Relaxed crystal structures

Bi2RuO5 (R-3m), relaxed in r2SCAN+rVV10:
{"group": "R-3m", "cell": {"a": 3.637, "c": 26.768}, "sites": [["Bi", "6c", 0, 0, 0.2242], ["Ru", "3a", 0, 0, 0], ["O", "3b", 0, 0, 0.5], ["O", "6c", 0, 0, 0.0769], ["O", "6c", 0, 0, 0.3119]]}

Bi2RuO5 (P21/c), relaxed in r2SCAN+rVV10:
{"group": "P2_1/c", "cell": {"a": 9.308, "b": 5.74, "c": 7.759, "beta": 99.48}, "sites": [["Bi", "4e", 0.3027, 0.7618, 0.4829], ["Bi", "4e", 0.0691, 0.2686, 0.3851], ["Ru", "4e", 0.3622, 0.2464, 0.2131], ["O", "4e", 0.5233, 0.0342, 0.2948], ["O", "4e", 0.2324, -0.0271, 0.2273], ["O", "4e", 0.1876, 0.4552, 0.1239], ["O", "4e", 0.3365, 0.3385, 0.4567], ["O", "4e", 0.0719, 0.6597, 0.4075]]}

Bi2RuO5 (C2/c), relaxed in r2SCAN+rVV10:
{"group": "C2/c", "cell": {"a": 12.787, "b": 5.851, "c": 5.438, "beta": 91.56}, "sites": [["Bi", "8f", 0.0948, 0.227, 0.5196], ["Ru", "4c", 0.25, 0.25, 0], ["O", "4e", 0, 0.0113, 0.25], ["O", "8f", 0.1045, 0.3445, 0.9678], ["O", "8f", 0.2121, 0.0153, 0.2656]]}

Bi2RuO5 (P-1), relaxed in r2SCAN+rVV10:
{"group": "P-1", "cell": {"a": 5.593, "b": 6.635, "c": 6.836, "alpha": 85.88, "beta": 71.97, "gamma": 73.26}, "sites": [["Bi", "2i", 0.0707, 0.2222, 0.0962], ["Bi", "2i", 0.3811, 0.5401, 0.2809], ["Ru", "2i", 0.2802, 0.0049, 0.5027], ["O", "2i", 0.0981, 0.9125, 0.3221], ["O", "2i", 0.2119, 0.2744, 0.3458], ["O", "2i", 0.2425, 0.5047, 0.0076], ["O", "2i", 0.2944, 0.7246, 0.6495], ["O", "2i", 0.3879, 0.1265, 0.7026]]}

Bi2RuO5 (P1), relaxed in r2SCAN+rVV10:
{"group": "P1", "cell": {"a": 7.297, "b": 7.343, "c": 17.368, "alpha": 102.09, "beta": 102.11, "gamma": 90.06}, "sites": [["Bi", "1a", 0, 0, 0], ["Bi", "1a", 0.0034, 0.4713, 0.4877], ["Bi", "1a", 0.0088, 0.9874, 0.5033], ["Bi", "1a", 0.016, 0.4885, 0.9744], ["Bi", "1a", 0.1793, 0.6641, 0.3331], ["Bi", "1a", 0.3301, 0.3318, 0.6671], ["Bi", "1a", 0.337, 0.8419, 0.1704], ["Bi", "1a", 0.3403, 0.3234, 0.1703], ["Bi", "1a", 0.4698, 0.4882, 0.9747], ["Bi", "1a", 0.4959, 0.0158, 0.4748], ["Bi", "1a", 0.5, 0.4749, 0.4802], ["Bi", "1a", 0.5109, 0.0004, 0.0006], ["Bi", "1a", 0.663, 0.6905, 0.8154], ["Bi", "1a", 0.6714, 0.1693, 0.8304], ["Bi", "1a", 0.6994, 0.658, 0.3133], ["Bi", "1a", 0.8467, 0.3307, 0.6686], ["Ru", "1a", 0.1438, 0.1501, 0.3054], ["Ru", "1a", 0.1581, 0.1378, 0.8043], ["Ru", "1a", 0.1575, 0.6661, 0.8048], ["Ru", "1a", 0.3278, 0.8258, 0.6463], ["Ru", "1a", 0.6726, 0.1508, 0.3073], ["Ru", "1a", 0.8283, 0.3202, 0.1451], ["Ru", "1a", 0.8275, 0.8225, 0.1448], ["Ru", "1a", 0.8309, 0.8229, 0.6457], ["O", "1a", 0.052, 0.2859, 0.5947], ["O", "1a", 0.0599, 0.8351, 0.606], ["O", "1a", 0.0717, 0.9123, 0.2245], ["O", "1a", 0.0729, 0.3103, 0.2262], ["O", "1a", 0.1342, 0.3795, 0.759], ["O", "1a", 0.1733, 0.9184, 0.8413], ["O", "1a", 0.2242, 0.9807, 0.3818], ["O", "1a", 0.2299, 0.3938, 0.3853], ["O", "1a", 0.2913, 0.576, 0.5629], ["O", "1a", 0.3047, 0.046, 0.0963], ["O", "1a", 0.3139, 0.661, 0.7242], ["O", "1a", 0.3208, 0.9957, 0.5663], ["O", "1a", 0.3223, 0.0714, 0.7246], ["O", "1a", 0.3847, 0.1249, 0.2597], ["O", "1a", 0.4033, 0.2206, 0.883], ["O", "1a", 0.4046, 0.6315, 0.2648], ["O", "1a", 0.4216, 0.6567, 0.8799], ["O", "1a", 0.4424, 0.7192, 0.4329], ["O", "1a", 0.585, 0.3065, 0.0669], ["O", "1a", 0.5895, 0.7569, 0.0645], ["O", "1a", 0.5915, 0.8184, 0.6704], ["O", "1a", 0.6416, 0.3968, 0.766], ["O", "1a", 0.6611, 0.3119, 0.2254], ["O", "1a", 0.6613, 0.4063, 0.381], ["O", "1a", 0.6613, 0.9078, 0.225], ["O", "1a", 0.6647, 0.964, 0.379], ["O", "1a", 0.7189, 0.9673, 0.9268], ["O", "1a", 0.7218, 0.4317, 0.933], ["O", "1a", 0.7557, 0.9821, 0.5634], ["O", "1a", 0.7838, 0.5834, 0.5606], ["O", "1a", 0.8045, 0.0469, 0.0944], ["O", "1a", 0.8391, 0.5892, 0.1805], ["O", "1a", 0.9112, 0.072, 0.7249], ["O", "1a", 0.9188, 0.6554, 0.7234], ["O", "1a", 0.9264, 0.1765, 0.3474], ["O", "1a", 0.9686, 0.66, 0.8809], ["O", "1a", 0.9845, 0.7031, 0.4311], ["O", "1a", 0.9846, 0.7553, 0.0642], ["O", "1a", 0.9889, 0.2214, 0.8826], ["O", "1a", 0.9913, 0.3086, 0.0666]]}

Bi2RuO5 (P1), relaxed in r2SCAN+rVV10:
{"group": "P1", "cell": {"a": 7.356, "b": 7.454, "c": 18.513, "alpha": 87.1, "beta": 89.52, "gamma": 60.57}, "sites": [["Bi", "1a", 0, 0, 0], ["Bi", "1a", 0.0025, 0.4791, 0.9801], ["Bi", "1a", 0.1355, 0.0964, 0.6294], ["Bi", "1a", 0.2327, 0.5595, 0.6352], ["Bi", "1a", 0.3209, 0.788, 0.8173], ["Bi", "1a", 0.355, 0.24, 0.3254], ["Bi", "1a", 0.3836, 0.2308, 0.795], ["Bi", "1a", 0.4844, 0.0015, 0.9752], ["Bi", "1a", 0.4948, 0.5038, 0.0069], ["Bi", "1a", 0.6335, 0.128, 0.1552], ["Bi", "1a", 0.6612, 0.6329, 0.6481], ["Bi", "1a", 0.8217, 0.2268, 0.8123], ["Bi", "1a", 0.8391, 0.2733, 0.3208], ["Bi", "1a", 0.8747, 0.6909, 0.8107], ["Bi", "1a", 0.8838, 0.7612, 0.3099], ["Bi", "1a", 0.9877, 0.4609, 0.4819], ["Ru", "1a", 0.0307, 0.9074, 0.4728], ["Ru", "1a", 0.1748, 0.1213, 0.1563], ["Ru", "1a", 0.1796, 0.6252, 0.1546], ["Ru", "1a", 0.352, 0.7677, 0.3128], ["Ru", "1a", 0.5203, 0.9101, 0.4735], ["Ru", "1a", 0.526, 0.4087, 0.4697], ["Ru", "1a", 0.6826, 0.6205, 0.1575], ["Ru", "1a", 0.689, 0.0698, 0.6295], ["O", "1a", 0.0132, 0.4418, 0.366], ["O", "1a", 0.0763, 0.8921, 0.3663], ["O", "1a", 0.091, 0.9185, 0.1283], ["O", "1a", 0.1456, 0.1427, 0.7938], ["O", "1a", 0.1481, 0.1846, 0.0426], ["O", "1a", 0.1691, 0.5939, 0.0477], ["O", "1a", 0.1893, 0.5611, 0.754], ["O", "1a", 0.2034, 0.6524, 0.2587], ["O", "1a", 0.2135, 0.0394, 0.2581], ["O", "1a", 0.2234, 0.6016, 0.4926], ["O", "1a", 0.2358, 0.9826, 0.4962], ["O", "1a", 0.283, 0.3203, 0.1757], ["O", "1a", 0.2947, 0.8676, 0.9483], ["O", "1a", 0.3132, 0.3016, 0.9192], ["O", "1a", 0.3218, 0.8329, 0.6973], ["O", "1a", 0.3995, 0.2176, 0.673], ["O", "1a", 0.4324, 0.2059, 0.4456], ["O", "1a", 0.4684, 0.9053, 0.3692], ["O", "1a", 0.4781, 0.929, 0.1365], ["O", "1a", 0.4811, 0.5211, 0.1301], ["O", "1a", 0.493, 0.482, 0.3659], ["O", "1a", 0.5611, 0.9045, 0.8543], ["O", "1a", 0.567, 0.9275, 0.5774], ["O", "1a", 0.5906, 0.3018, 0.5664], ["O", "1a", 0.6118, 0.6365, 0.258], ["O", "1a", 0.6262, 0.1829, 0.0397], ["O", "1a", 0.6321, 0.6048, 0.4907], ["O", "1a", 0.6787, 0.1064, 0.2853], ["O", "1a", 0.6983, 0.5431, 0.7659], ["O", "1a", 0.7252, 0.5994, 0.0512], ["O", "1a", 0.7569, 0.836, 0.7034], ["O", "1a", 0.8271, 0.805, 0.4518], ["O", "1a", 0.8279, 0.2101, 0.4436], ["O", "1a", 0.8453, 0.1737, 0.6896], ["O", "1a", 0.8629, 0.2952, 0.9294], ["O", "1a", 0.883, 0.7153, 0.1774], ["O", "1a", 0.8872, 0.3243, 0.1744], ["O", "1a", 0.9717, 0.9212, 0.5822], ["O", "1a", 0.9897, 0.894, 0.8512], ["O", "1a", 0.9919, 0.4915, 0.617]]}

Bi2RuO5 (Immm), relaxed in r2SCAN+rVV10:
{"group": "Immm", "cell": {"a": 3.807, "b": 5.528, "c": 10.256}, "sites": [["Bi", "4i", 0, 0, 0.3309], ["Ru", "2a", 0, 0, 0], ["O", "2b", 0, 0.5, 0.5], ["O", "8l", 0, 0.2329, 0.1531]]}

Bi2PtO5 (Immm), no spin, relaxed in r2SCAN+rVV10:
{"group": "Immm", "cell": {"a": 4.042, "b": 5.331, "c": 10.049}, "sites": [["Bi", "4i", 0, 0, 0.3344], ["Pt", "2a", 0, 0, 0], ["O", "2b", 0, 0.5, 0.5], ["O", "8l", 0, 0.241, 0.1535]]}

Bi2PtO5 (P1), no spin, relaxed in r2SCAN+rVV10:
{"group": "P1", "cell": {"a": 7.313, "b": 7.377, "c": 17.397, "alpha": 101.99, "beta": 101.69, "gamma": 90.56}, "sites": [["Bi", "1a", 0, 0, 0], ["Bi", "1a", -0.0084, 0.9627, 0.4895], ["Bi", "1a", 0.1524, 0.1092, 0.8204], ["Bi", "1a", 0.1728, 0.6367, 0.809], ["Bi", "1a", 0.1637, 0.6371, 0.3229], ["Bi", "1a", 0.3147, 0.7983, 0.1543], ["Bi", "1a", 0.3385, 0.7985, 0.6367], ["Bi", "1a", 0.3362, 0.3099, 0.1597], ["Bi", "1a", 0.3634, 0.3082, 0.6249], ["Bi", "1a", 0.5119, 0.9742, 0.0031], ["Bi", "1a", 0.6461, 0.1476, 0.8309], ["Bi", "1a", 0.6679, 0.6522, 0.3153], ["Bi", "1a", 0.6902, 0.6314, 0.843], ["Bi", "1a", 0.7806, 0.7837, 0.6317], ["Bi", "1a", 0.8549, 0.2984, 0.6682], ["Bi", "1a", 0.9607, 0.4207, 0.4667], ["Pt", "1a", -0.0018, 0.4766, 0.991], ["Pt", "1a", 0.1501, 0.1303, 0.3041], ["Pt", "1a", 0.48, 0.9644, 0.459], ["Pt", "1a", 0.4829, 0.4451, 0.4599], ["Pt", "1a", 0.5029, 0.4731, 0.9895], ["Pt", "1a", 0.6545, 0.1289, 0.3031], ["Pt", "1a", 0.8249, 0.3064, 0.1485], ["Pt", "1a", 0.8254, 0.8008, 0.1475], ["O", "1a", -0.0063, 0.7285, 0.0685], ["O", "1a", 0.0019, 0.2328, 0.9171], ["O", "1a", 0.0425, 0.8083, 0.5951], ["O", "1a", 0.0727, 0.3002, 0.2264], ["O", "1a", 0.0718, 0.2489, 0.5945], ["O", "1a", 0.0712, 0.8851, 0.2252], ["O", "1a", 0.1093, 0.3472, 0.7714], ["O", "1a", 0.2347, 0.3749, 0.3822], ["O", "1a", 0.2345, 0.9582, 0.3803], ["O", "1a", 0.2749, 0.5016, 0.0404], ["O", "1a", 0.3012, 1.0239, 0.091], ["O", "1a", 0.3229, 0.5132, 0.5433], ["O", "1a", 0.3143, 0.9662, 0.538], ["O", "1a", 0.3242, 0.5829, 0.709], ["O", "1a", 0.3691, 0.0414, 0.7444], ["O", "1a", 0.3814, 0.6041, 0.2514], ["O", "1a", 0.3769, 0.1046, 0.2534], ["O", "1a", 0.425, 0.2383, 0.9066], ["O", "1a", 0.4346, 0.6265, 0.9076], ["O", "1a", 0.4561, 0.6819, 0.4122], ["O", "1a", 0.5075, 0.2291, 0.5089], ["O", "1a", 0.581, 0.2986, 0.0678], ["O", "1a", 0.5821, 0.7245, 0.0671], ["O", "1a", 0.6486, 0.9588, 0.38], ["O", "1a", 0.6529, 0.375, 0.3811], ["O", "1a", 0.6541, 0.2988, 0.2255], ["O", "1a", 0.6539, 0.3601, 0.7672], ["O", "1a", 0.6537, 0.8823, 0.2255], ["O", "1a", 0.7217, 0.9385, 0.9325], ["O", "1a", 0.7256, 0.448, 0.9382], ["O", "1a", 0.7226, 0.9597, 0.5387], ["O", "1a", 0.7334, 0.5206, 0.5352], ["O", "1a", 0.7999, 0.0297, 0.0975], ["O", "1a", 0.8466, 0.5788, 0.1977], ["O", "1a", 0.8796, 0.047, 0.7261], ["O", "1a", 0.9017, 0.6124, 0.7217], ["O", "1a", 0.9259, 0.1614, 0.354], ["O", "1a", 0.9668, 0.6689, 0.4234], ["O", "1a", 0.9924, 0.6306, 0.9076], ["O", "1a", 0.9926, 0.3047, 0.0695]]}

Bi2RuO5 (Pnma), relaxed in r2SCAN+rVV10:
{"group": "Pnma", "cell": {"a": 11.259, "b": 4.087, "c": 10.64}, "sites": [["Bi", "4c", 0.0717, 0.25, 0.2051], ["Bi", "4c", 0.1384, 0.25, 0.5435], ["Ru", "4c", 0.213, 0.25, 0.8551], ["O", "4c", 0.5083, 0.25, 0.1064], ["O", "4c", 0.2666, 0.25, 0.0193], ["O", "4c", 0.3243, 0.25, 0.7296], ["O", "4c", 0.554, 0.25, 0.682], ["O", "4c", 0.2536, 0.25, 0.364]]}
